Relaxed crystal structures

GaV2MoO6 (R3), relaxed in r2SCAN:
{"group": "R3", "cell": {"a": 5.061, "c": 13.94}, "sites": [["V", "3a", 0, 0, 0], ["Ga", "3a", 0, 0, 0.1993], ["V", "3a", 0, 0, 0.499], ["Mo", "3a", 0, 0, 0.6918], ["O", "9b", -0.0014, 0.6785, 0.5939], ["O", "9b", 0.0078, 0.307, 0.0983]]}

Mg8V5O16 (C2/m), relaxed in r2SCAN:
{"group": "C2/m", "cell": {"a": 10.205, "b": 5.919, "c": 9.987, "beta": 107.64}, "sites": [["V", "2a", 0, 0, 0], ["V", "8j", 0.0004, 0.2628, 0.2432], ["Mg", "4e", 0.25, 0.25, 0], ["Mg", "4i", 0.2525, 0, 0.2541], ["Mg", "2c", 0, 0, 0.5], ["Mg", "2d", 0, 0.5, 0.5], ["Mg", "4f", 0.25, 0.25, 0.5], ["O", "4i", 0.8837, 0, 0.1268], ["O", "4i", 0.3686, 0, 0.1263], ["O", "8j", 0.1154, 0.2215, 0.1224], ["O", "4i", 0.1264, 0, 0.3759], ["O", "4i", 0.6178, 0, 0.3686], ["O", "8j", 0.3853, 0.2391, 0.3758]]}
